Relaxed structures from a DFT study of these cases:
- the reaction Zr* + F* + CH3OH(g) → Zr(OCH3)* + HF(g) at the added Zr atom (originally bonded to 6 F) on β-ZrF4(100) with one added ZrF4 unit
- the reaction Zr(OCH3)* + 3 F* → ZrF3(OCH3)(g) at the added Zr atom (originally bonded to 6 F) on β-ZrF4(100) with one added ZrF4 unit
- the reaction Zr* + 4 F* → ZrF4(g) at the added Zr atom (originally bonded to 6 F) on β-ZrF4(100) with one added ZrF4 unit
- the reaction Zr* + 4 F* + CH3OH(g) → ZrF3(OCH3)(g) + HF(g) at the added Zr atom (originally bonded to 6 F) on β-ZrF4(100) with one added ZrF4 unit
- the etch reaction ZrF4(s) + CH3OH(g) → ZrF3(OCH3)(g) + HF(g) of bulk ZrF4 (C2/c)
- the reaction Zr* + F* + Si(CH3)3(OCH3)(g) → Zr(OCH3)* + SiF(CH3)3(g) at the added Zr atom (originally bonded to 6 F) on β-ZrF4(100) with one added ZrF4 unit
- the reaction Zr* + 4 F* + Si(CH3)3(OCH3)(g) → ZrF3(OCH3)(g) + SiF(CH3)3(g) at the added Zr atom (originally bonded to 6 F) on β-ZrF4(100) with one added ZrF4 unit
- the added Zr atom (originally bonded to 6 F) carrying 1 OCH3 (the surface has 1 F fewer) on β-ZrF4(100) with one added ZrF4 unit

They can include metastable forms and reference structures, such as a clean host or a free molecule. Learned potentials proposed many of the starting structures, and made any amorphous part.

A slab (1 C, 131 F, 3 H, 1 O and 33 Zr atoms), relaxed in r2SCAN+rVV10 with the first 54 atoms held:
169
Lattice="12.5928 0 0 3.1541 12.1914 0 0 0 35" pbc="T T F"
F 8.293 0.229 6.013
F 3.203 1.425 6
F 3.574 6.325 6.014
F 11.076 7.521 6
F 10.513 4.226 6.604
F 6.764 6.041 6.618
F 5.794 10.322 6.604
F 14.638 12.137 6.617
F 1.495 4.386 6.896
F 9.369 10.482 6.896
F 5.878 0.895 7.079
F 13.751 6.991 7.079
F 4.005 3.724 7.285
F 11.879 9.819 7.285
Zr 4.113 1.719 7.613
Zr 2.83 5.574 7.57
Zr 11.987 7.815 7.613
Zr 10.704 11.67 7.57
F 10.845 2.102 8.087
F 6.126 8.197 8.088
F 8.74 5.354 8.188
F 4.021 11.45 8.188
F 11.486 5.972 8.32
F 6.767 12.068 8.32
F 4.787 5.819 8.4
F 12.66 11.915 8.4
Zr 11.532 0.152 8.48
Zr 10.416 4.125 8.471
Zr 6.812 6.248 8.48
Zr 5.697 10.221 8.471
F 7.436 0.999 9.049
F 2.662 2.151 9
F 2.717 7.094 9.049
F 10.536 8.247 9.001
F 0.376 1.393 9.327
F 5.309 2.244 9.284
F 8.855 3.015 9.265
F 12.305 3.808 9.312
F 6.688 4.335 9.289
F 8.249 7.488 9.327
F 13.182 8.34 9.285
F 4.135 9.111 9.265
F 7.586 9.904 9.312
F 14.561 10.431 9.289
F 2.225 4.56 9.396
F 10.1 10.656 9.396
F 10.72 0.757 10.428
Zr 7.088 2.545 10.386
Zr 1.327 2.974 10.4
F 10.132 5.055 10.414
F 6.001 6.853 10.428
Zr 2.369 8.641 10.386
Zr 9.201 9.069 10.4
F 5.413 11.15 10.414
F 14.053 7.057 11.429
F 11.034 9.437 11.394
F 6.19 0.98 11.451
F 1.844 1.196 11.456
F 8.64 1.622 11.487
F 3.098 3.366 11.492
F 8.04 4.023 11.467
F 9.71 7.303 11.457
F 3.921 7.736 11.509
F 7.546 8.557 11.548
F 3.324 10.138 11.474
F 8.675 10.728 11.546
F 12.289 2.456 11.566
F 5.621 3.501 11.553
F 13.41 4.638 11.554
F 13.522 9.575 11.58
F 12.232 0.097 12.346
Zr 9.381 5.382 12.333
F 7.489 6.166 12.296
Zr 10.608 1.464 12.367
F 10.303 3.482 12.369
Zr 5.889 7.559 12.368
F 5.584 9.597 12.421
Zr 4.673 11.487 12.35
F 5.088 5.703 12.82
F 11.389 5.684 12.776
F 6.68 11.815 12.764
F 13.01 11.778 12.783
F 10.602 11.352 12.963
Zr 12.141 9.924 13.118
F 4.629 1.797 13.188
Zr 4.303 3.81 13.176
F 2.684 5.184 13.213
Zr 13.394 5.994 13.171
F 12.437 7.893 13.202
Zr 8.697 12.096 13.171
F 2.218 7.457 13.829
F 10.386 9.037 13.788
F 9.347 6.709 13.949
F 1.499 0.61 13.992
F 9.29 1.796 13.976
F 2.621 2.8 13.975
F 13.051 4.018 14.027
F 8.657 4.319 14.013
F 7.146 7.889 14.016
F 4.639 7.952 14.047
F 8.348 10.23 14.049
F 6.912 1.222 14.069
F 11.798 1.833 14.088
F 6.263 3.626 14.054
F 3.868 10.407 14.069
F 13.971 9.765 14.159
Zr 0.978 2.311 15.128
F 4.182 4.443 15.131
F 12.89 6.243 15.113
Zr 8.891 8.401 15.082
Zr 3.046 8.799 15.112
F 11.837 10.833 15.071
F 4.894 0.246 15.156
Zr 7.851 2.752 15.155
F 10.79 7.665 15.739
F 9.627 3.136 16.14
F 3.524 6.915 16.073
F 7.257 9.179 16.116
F 0.221 0.687 16.247
F 2.66 1.439 16.218
F 1.916 3.821 16.23
F 14.031 8.198 16.233
F 8.272 0.924 16.256
F 6.126 2.303 16.324
F 9.713 9.943 16.267
F 7.5 4.387 16.426
F 15.039 10.422 16.432
F 12.169 3.07 16.488
F 8.369 6.948 16.457
F 4.619 9.164 16.481
Zr 11.183 11.179 17.017
Zr 4.541 1.194 17.06
Zr 3.35 5.114 17.051
F 5.427 5.484 17.147
Zr 12.353 7.235 17.115
F 12.167 9.414 17.101
F 6.832 11.487 17.205
F 11.458 5.403 17.254
F 14.072 5.93 17.371
F 4.053 3.174 17.474
F 9.44 12.185 17.467
F 13.083 11.774 17.657
Zr 6.122 9.692 17.853
Zr 15.168 11.822 17.896
Zr 10.716 3.495 17.98
Zr 7.32 5.812 17.977
F 6.242 7.616 17.988
F 4.499 11.202 18.039
F 10.541 7.735 18.141
F 9.192 4.932 18.243
F 11.75 1.537 18.457
F 8.064 9.551 18.486
F 9.321 2.358 18.639
F 4.381 1.07 18.932
F 3.5 5.367 18.91
F 12.976 7.63 18.865
F 10.682 10.386 18.876
F 6.707 4.77 19.41
F 8.288 7.083 19.394
F 11.605 4.012 19.571
F 14.921 11.025 19.579
F 5.641 9.547 19.668
Zr 9.605 8.692 19.782
O 10.751 7.781 20.943
H 12.472 6.687 21.104
F 8.761 9.809 21.071
C 11.582 6.919 21.688
H 11.04 5.998 21.907
H 11.865 7.407 22.622

A slab (1 C, 131 F, 3 H, 1 O and 33 Zr atoms), relaxed in r2SCAN+rVV10 with the first 54 atoms held:
169
Lattice="12.5928 0 0 3.1541 12.1914 0 0 0 35" pbc="T T F"
F 8.293 0.229 6.013
F 3.203 1.425 6
F 3.574 6.325 6.014
F 11.076 7.521 6
F 10.513 4.226 6.604
F 6.764 6.041 6.618
F 5.794 10.322 6.604
F 14.638 12.137 6.617
F 1.495 4.386 6.896
F 9.369 10.482 6.896
F 5.878 0.895 7.079
F 13.751 6.991 7.079
F 4.005 3.724 7.285
F 11.879 9.819 7.285
Zr 4.113 1.719 7.613
Zr 2.83 5.574 7.57
Zr 11.987 7.815 7.613
Zr 10.704 11.67 7.57
F 10.845 2.102 8.087
F 6.126 8.197 8.088
F 8.74 5.354 8.188
F 4.021 11.45 8.188
F 11.486 5.972 8.32
F 6.767 12.068 8.32
F 4.787 5.819 8.4
F 12.66 11.915 8.4
Zr 11.532 0.152 8.48
Zr 10.416 4.125 8.471
Zr 6.812 6.248 8.48
Zr 5.697 10.221 8.471
F 7.436 0.999 9.049
F 2.662 2.151 9
F 2.717 7.094 9.049
F 10.536 8.247 9.001
F 0.376 1.393 9.327
F 5.309 2.244 9.284
F 8.855 3.015 9.265
F 12.305 3.808 9.312
F 6.688 4.335 9.289
F 8.249 7.488 9.327
F 13.182 8.34 9.285
F 4.135 9.111 9.265
F 7.586 9.904 9.312
F 14.561 10.431 9.289
F 2.225 4.56 9.396
F 10.1 10.656 9.396
F 10.72 0.757 10.428
Zr 7.088 2.545 10.386
Zr 1.327 2.974 10.4
F 10.132 5.055 10.414
F 6.001 6.853 10.428
Zr 2.369 8.641 10.386
Zr 9.201 9.069 10.4
F 5.413 11.15 10.414
F 14.055 7.055 11.428
F 11.029 9.438 11.4
F 6.186 0.982 11.454
F 1.844 1.196 11.456
F 8.64 1.62 11.486
F 3.101 3.366 11.491
F 8.041 4.021 11.468
F 9.712 7.303 11.457
F 3.922 7.736 11.509
F 7.548 8.558 11.548
F 3.324 10.137 11.475
F 8.675 10.734 11.54
F 12.289 2.455 11.567
F 5.621 3.498 11.556
F 13.413 4.634 11.56
F 13.52 9.577 11.574
F 12.232 0.097 12.346
Zr 9.382 5.384 12.331
F 7.491 6.165 12.288
Zr 10.609 1.465 12.366
F 10.304 3.482 12.368
Zr 5.889 7.558 12.367
F 5.586 9.597 12.419
Zr 4.673 11.487 12.351
F 5.089 5.703 12.821
F 11.39 5.684 12.773
F 6.681 11.817 12.767
F 13.008 11.78 12.779
F 10.6 11.35 12.969
Zr 12.144 9.925 13.117
F 4.628 1.797 13.204
Zr 4.301 3.81 13.177
F 2.686 5.185 13.219
Zr 13.393 5.994 13.175
F 12.438 7.894 13.193
Zr 8.699 12.096 13.171
F 2.217 7.457 13.825
F 10.403 9.035 13.809
F 9.351 6.715 13.95
F 1.499 0.608 13.993
F 9.291 1.8 13.974
F 2.609 2.803 13.964
F 13.047 4.025 14.04
F 8.66 4.326 14.013
F 7.146 7.875 14.012
F 4.639 7.952 14.047
F 8.348 10.218 14.028
F 6.915 1.23 14.062
F 11.8 1.83 14.091
F 6.266 3.635 14.053
F 13.976 9.765 14.148
F 3.873 10.405 14.071
Zr 0.978 2.309 15.13
F 4.182 4.425 15.138
F 12.877 6.258 15.112
Zr 8.887 8.403 15.08
Zr 3.044 8.796 15.11
F 11.851 10.842 15.068
F 4.916 0.231 15.165
Zr 7.852 2.76 15.152
F 10.756 7.665 15.783
F 9.626 3.137 16.136
F 3.516 6.903 16.059
F 7.225 9.19 16.079
F 2.683 1.44 16.2
F 1.919 3.809 16.241
F 14.029 8.204 16.23
F 9.701 9.971 16.244
F 0.246 0.684 16.262
F 8.269 0.926 16.251
F 6.125 2.308 16.32
F 7.502 4.392 16.431
F 15.035 10.432 16.413
F 12.165 3.061 16.49
F 8.344 6.967 16.467
F 4.604 9.148 16.494
Zr 11.18 11.184 17.006
Zr 4.549 1.196 17.06
Zr 3.353 5.111 17.054
F 5.43 5.494 17.143
Zr 12.36 7.235 17.138
F 12.144 9.412 17.093
F 6.832 11.491 17.203
F 11.466 5.398 17.261
F 14.074 5.923 17.367
F 6.291 0.007 17.481
F 4.06 3.171 17.489
F 13.079 11.766 17.655
Zr 6.132 9.691 17.834
Zr 15.165 11.81 17.895
Zr 10.715 3.496 17.983
Zr 7.32 5.816 17.987
F 6.227 7.623 18.017
F 4.497 11.176 18.044
F 9.192 4.938 18.245
F 10.576 7.705 18.211
F 8.1 9.525 18.393
F 11.736 1.517 18.454
F 9.313 2.361 18.634
F 13.043 7.683 18.842
F 4.383 1.056 18.937
F 3.512 5.372 18.909
F 10.664 10.394 18.872
F 6.697 4.768 19.411
F 8.287 7.092 19.402
F 11.631 3.978 19.56
F 14.919 10.99 19.567
F 5.775 9.633 19.69
Zr 9.586 8.724 19.784
F 10.792 7.867 20.962
O 8.698 9.776 21.064
H 8.132 11.702 21.475
H 6.933 10.444 21.853
C 7.995 10.692 21.868
H 8.37 10.645 22.891

A slab (1 C, 131 F, 3 H, 1 O and 33 Zr atoms), relaxed in r2SCAN+rVV10 with the first 54 atoms held:
169
Lattice="12.5928 0 0 3.1541 12.1914 0 0 0 35" pbc="T T F"
F 8.293 0.229 6.013
F 3.203 1.425 6
F 3.574 6.325 6.014
F 11.076 7.521 6
F 10.513 4.226 6.604
F 6.764 6.041 6.618
F 5.794 10.322 6.604
F 14.638 12.137 6.617
F 1.495 4.386 6.896
F 9.369 10.482 6.896
F 5.878 0.895 7.079
F 13.751 6.991 7.079
F 4.005 3.724 7.285
F 11.879 9.819 7.285
Zr 4.113 1.719 7.613
Zr 2.83 5.574 7.57
Zr 11.987 7.815 7.613
Zr 10.704 11.67 7.57
F 10.845 2.102 8.087
F 6.126 8.197 8.088
F 8.74 5.354 8.188
F 4.021 11.45 8.188
F 11.486 5.972 8.32
F 6.767 12.068 8.32
F 4.787 5.819 8.4
F 12.66 11.915 8.4
Zr 11.532 0.152 8.48
Zr 10.416 4.125 8.471
Zr 6.812 6.248 8.48
Zr 5.697 10.221 8.471
F 7.436 0.999 9.049
F 2.662 2.151 9
F 2.717 7.094 9.049
F 10.536 8.247 9.001
F 0.376 1.393 9.327
F 5.309 2.244 9.284
F 8.855 3.015 9.265
F 12.305 3.808 9.312
F 6.688 4.335 9.289
F 8.249 7.488 9.327
F 13.182 8.34 9.285
F 4.135 9.111 9.265
F 7.586 9.904 9.312
F 14.561 10.431 9.289
F 2.225 4.56 9.396
F 10.1 10.656 9.396
F 10.72 0.757 10.428
Zr 7.088 2.545 10.386
Zr 1.327 2.974 10.4
F 10.132 5.055 10.414
F 6.001 6.853 10.428
Zr 2.369 8.641 10.386
Zr 9.201 9.069 10.4
F 5.413 11.15 10.414
F 14.053 7.057 11.43
F 11.033 9.44 11.395
F 6.189 0.979 11.451
F 1.843 1.196 11.456
F 8.64 1.621 11.487
F 3.099 3.366 11.492
F 8.04 4.023 11.468
F 9.712 7.304 11.457
F 3.921 7.736 11.509
F 7.546 8.557 11.548
F 3.323 10.138 11.474
F 8.678 10.729 11.546
F 12.289 2.455 11.566
F 5.621 3.5 11.554
F 13.41 4.637 11.556
F 13.521 9.576 11.577
F 12.231 0.097 12.347
Zr 9.381 5.383 12.332
F 7.49 6.166 12.294
Zr 10.608 1.465 12.367
F 10.303 3.482 12.369
Zr 5.889 7.559 12.368
F 5.584 9.597 12.42
Zr 4.672 11.487 12.351
F 5.088 5.704 12.818
F 11.389 5.684 12.774
F 6.68 11.815 12.764
F 13.008 11.779 12.784
F 10.602 11.352 12.975
Zr 12.142 9.923 13.118
F 4.628 1.798 13.19
Zr 4.302 3.811 13.176
F 2.685 5.184 13.212
Zr 13.393 5.993 13.173
F 12.437 7.893 13.201
Zr 8.698 12.097 13.171
F 2.217 7.453 13.834
F 10.387 9.036 13.789
F 1.5 0.611 13.992
F 9.291 1.799 13.975
F 2.62 2.802 13.974
F 13.051 4.019 14.031
F 8.658 4.322 14.013
F 9.349 6.711 13.95
F 7.145 7.884 14.015
F 4.637 7.952 14.048
F 8.346 10.227 14.044
F 6.912 1.231 14.061
F 11.799 1.834 14.088
F 6.263 3.633 14.054
F 13.978 9.765 14.15
F 3.872 10.406 14.071
Zr 0.978 2.309 15.128
F 4.182 4.446 15.132
F 12.881 6.246 15.112
Zr 8.889 8.403 15.08
Zr 3.045 8.799 15.113
F 11.848 10.82 15.078
F 4.902 0.244 15.156
Zr 7.849 2.756 15.152
F 10.785 7.676 15.749
F 9.624 3.132 16.142
F 3.52 6.919 16.076
F 7.251 9.178 16.109
F 0.222 0.684 16.248
F 8.268 0.92 16.246
F 2.663 1.439 16.213
F 1.917 3.818 16.233
F 14.019 8.206 16.228
F 6.127 2.306 16.321
F 9.709 9.954 16.262
F 7.498 4.392 16.425
F 15.038 10.426 16.425
F 12.168 3.063 16.49
F 8.37 6.951 16.459
F 4.617 9.163 16.488
Zr 11.18 11.182 17.015
Zr 4.542 1.196 17.059
Zr 3.351 5.114 17.052
Zr 12.351 7.232 17.121
F 12.154 9.414 17.13
F 11.457 5.397 17.245
F 5.426 5.493 17.154
F 6.83 11.491 17.197
F 14.071 5.929 17.362
F 6.287 0.003 17.47
F 4.057 3.175 17.474
F 13.081 11.779 17.652
Zr 6.126 9.696 17.852
Zr 15.167 11.815 17.896
Zr 10.719 3.491 17.98
Zr 7.327 5.814 17.98
F 6.256 7.621 18
F 4.5 11.206 18.042
F 9.193 4.921 18.242
F 10.543 7.709 18.16
F 11.756 1.526 18.465
F 8.075 9.565 18.465
F 9.33 2.348 18.641
F 4.376 1.068 18.93
F 3.492 5.361 18.911
F 12.99 7.622 18.865
F 10.653 10.403 18.883
F 6.707 4.772 19.411
F 8.313 7.073 19.399
F 11.622 4.013 19.559
F 14.904 10.972 19.556
F 5.649 9.557 19.667
Zr 9.603 8.709 19.781
O 10.879 7.997 20.947
F 8.61 9.687 21.077
H 12.377 6.627 21.222
C 11.889 7.443 21.756
H 12.627 8.213 21.986
H 11.447 7.073 22.682

A slab (1 C, 131 F, 3 H, 1 O and 33 Zr atoms), relaxed in r2SCAN+rVV10 with the first 54 atoms held:
169
Lattice="12.5928 0 0 3.1541 12.1914 0 0 0 35" pbc="T T F"
F 8.293 0.229 6.013
F 3.203 1.425 6
F 3.574 6.325 6.014
F 11.076 7.521 6
F 10.513 4.226 6.604
F 6.764 6.041 6.618
F 5.794 10.322 6.604
F 14.638 12.137 6.617
F 1.495 4.386 6.896
F 9.369 10.482 6.896
F 5.878 0.895 7.079
F 13.751 6.991 7.079
F 4.005 3.724 7.285
F 11.879 9.819 7.285
Zr 4.113 1.719 7.613
Zr 2.83 5.574 7.57
Zr 11.987 7.815 7.613
Zr 10.704 11.67 7.57
F 10.845 2.102 8.087
F 6.126 8.197 8.088
F 8.74 5.354 8.188
F 4.021 11.45 8.188
F 11.486 5.972 8.32
F 6.767 12.068 8.32
F 4.787 5.819 8.4
F 12.66 11.915 8.4
Zr 11.532 0.152 8.48
Zr 10.416 4.125 8.471
Zr 6.812 6.248 8.48
Zr 5.697 10.221 8.471
F 7.436 0.999 9.049
F 2.662 2.151 9
F 2.717 7.094 9.049
F 10.536 8.247 9.001
F 0.376 1.393 9.327
F 5.309 2.244 9.284
F 8.855 3.015 9.265
F 12.305 3.808 9.312
F 6.688 4.335 9.289
F 8.249 7.488 9.327
F 13.182 8.34 9.285
F 4.135 9.111 9.265
F 7.586 9.904 9.312
F 14.561 10.431 9.289
F 2.225 4.56 9.396
F 10.1 10.656 9.396
F 10.72 0.757 10.428
Zr 7.088 2.545 10.386
Zr 1.327 2.974 10.4
F 10.132 5.055 10.414
F 6.001 6.853 10.428
Zr 2.369 8.641 10.386
Zr 9.201 9.069 10.4
F 5.413 11.15 10.414
F 14.051 7.056 11.427
F 11.031 9.426 11.396
F 6.209 0.975 11.45
F 1.845 1.197 11.455
F 8.644 1.627 11.486
F 3.09 3.371 11.501
F 5.62 3.512 11.542
F 8.039 4.027 11.468
F 13.409 4.642 11.55
F 9.703 7.299 11.461
F 3.921 7.735 11.509
F 7.544 8.554 11.543
F 3.322 10.14 11.473
F 12.287 2.457 11.566
F 13.521 9.572 11.582
F 8.668 10.72 11.555
F 12.232 0.101 12.348
Zr 9.38 5.379 12.338
F 7.485 6.166 12.312
Zr 4.672 11.489 12.348
Zr 10.606 1.464 12.366
F 10.302 3.482 12.377
Zr 5.892 7.559 12.367
F 5.58 9.595 12.412
F 5.088 5.703 12.824
F 11.389 5.685 12.78
F 6.677 11.804 12.76
F 13.012 11.778 12.784
F 10.601 11.351 12.94
F 4.636 1.798 13.13
Zr 12.137 9.926 13.121
Zr 4.308 3.808 13.176
F 2.683 5.175 13.229
Zr 13.396 5.994 13.167
F 12.44 7.894 13.213
Zr 8.693 12.097 13.17
F 2.226 7.46 13.816
F 10.383 9.026 13.794
F 1.497 0.619 13.991
F 9.268 1.789 13.973
F 2.65 2.784 14.004
F 6.273 3.594 14.04
F 13.056 4.005 14.006
F 8.654 4.314 14.02
F 9.344 6.701 13.958
F 7.158 7.921 14.013
F 4.649 7.952 14.046
F 6.892 1.173 14.132
F 11.783 1.839 14.089
F 8.378 10.262 14.102
F 3.876 10.41 14.065
F 13.975 9.769 14.159
F 4.766 0.303 15.113
Zr 0.969 2.316 15.125
F 4.21 4.44 15.134
F 12.908 6.227 15.113
Zr 8.902 8.392 15.095
Zr 3.051 8.8 15.1
F 11.816 10.827 15.055
Zr 7.853 2.743 15.17
F 10.792 7.629 15.754
F 9.637 3.143 16.143
F 3.532 6.914 16.063
F 0.18 0.685 16.222
F 1.917 3.85 16.201
F 14.042 8.192 16.221
F 7.274 9.174 16.152
F 8.276 0.959 16.301
F 2.59 1.446 16.276
F 6.098 2.319 16.321
F 9.728 9.874 16.32
F 7.503 4.376 16.443
F 15.063 10.405 16.43
F 12.18 3.086 16.496
F 8.374 6.937 16.468
F 4.631 9.158 16.469
Zr 4.513 1.201 17.03
Zr 3.355 5.117 17.045
Zr 11.182 11.177 17.028
F 5.437 5.481 17.149
Zr 12.381 7.24 17.118
F 12.172 9.404 17.08
F 6.801 11.494 17.219
F 11.461 5.419 17.282
F 9.379 12.151 17.311
F 14.082 5.936 17.38
F 4.026 3.171 17.482
F 13.114 11.777 17.587
Zr 6.1 9.691 17.856
Zr 15.166 11.823 17.884
Zr 10.725 3.504 17.988
Zr 7.322 5.811 17.985
F 6.246 7.615 17.998
F 4.492 11.196 18.048
F 10.564 7.781 18.172
F 9.193 4.934 18.258
F 11.75 1.535 18.45
F 8.032 9.593 18.555
F 9.326 2.361 18.658
F 4.498 1.06 18.917
F 3.517 5.375 18.901
F 12.992 7.655 18.859
O 10.718 10.487 18.953
H 8.077 0.33 19.156
F 6.714 4.785 19.431
F 8.307 7.119 19.379
F 11.634 3.99 19.566
F 14.868 11.024 19.562
Zr 9.615 8.732 19.748
F 5.605 9.53 19.667
C 10.793 11.696 19.749
H 9.801 12.002 20.076
H 11.46 11.529 20.594
F 10.704 7.807 20.973
F 8.925 9.906 21.078

A molecule (1 C, 3 F, 3 H, 1 O and 1 Zr atoms), relaxed in r2SCAN+rVV10:
9
pbc="F F F"
Zr 0.48 -1.296 0.791
F -0.442 -2.832 0.126
F 0.101 -1.07 2.651
F 2.362 -1.516 0.542
O -0.099 0.243 -0.156
C -0.517 1.389 -0.85
H 0.35 1.919 -1.25
H -1.061 2.055 -0.177
H -1.173 1.106 -1.676
